Relaxed crystal structures

CaBi2Te4 (R-3m), relaxed in optB86b-vdW:
{"group": "R-3m", "cell": {"a": 4.431, "c": 42.326}, "sites": [["Ca", "3a", 0, 0, 0], ["Bi", "6c", 0, 0, 0.4259], ["Te", "6c", 0, 0, 0.1327], ["Te", "6c", 0, 0, 0.2897]]}

Bi2MgTe4 (R-3m), relaxed in optB86b-vdW:
{"group": "R-3m", "cell": {"a": 4.365, "c": 41.258}, "sites": [["Mg", "3a", 0, 0, 0], ["Bi", "6c", 0, 0, 0.4236], ["Te", "6c", 0, 0, 0.1324], ["Te", "6c", 0, 0, 0.2943]]}

Bi2CdTe4 (R-3m), relaxed in optB86b-vdW:
{"group": "R-3m", "cell": {"a": 4.407, "c": 40.776}, "sites": [["Cd", "3a", 0, 0, 0], ["Bi", "6c", 0, 0, 0.4244], ["Te", "6c", 0, 0, 0.1332], ["Te", "6c", 0, 0, 0.2929]]}

Tl2Sn2Te3 (R-3m), relaxed in optB86b-vdW:
{"group": "R-3m", "cell": {"a": 4.585, "c": 38.834}, "sites": [["Te", "3a", 0, 0, 0], ["Te", "6c", 0, 0, 0.4248], ["Tl", "6c", 0, 0, 0.1379], ["Sn", "6c", 0, 0, 0.2877]]}

Pb2In2Te3 (R-3m), relaxed in optB88-vdW:
{"group": "R-3m", "cell": {"a": 4.663, "c": 38.372}, "sites": [["Te", "3a", 0, 0, 0], ["Te", "6c", 0, 0, 0.4314], ["In", "6c", 0, 0, 0.1421], ["Pb", "6c", 0, 0, 0.2847]]}
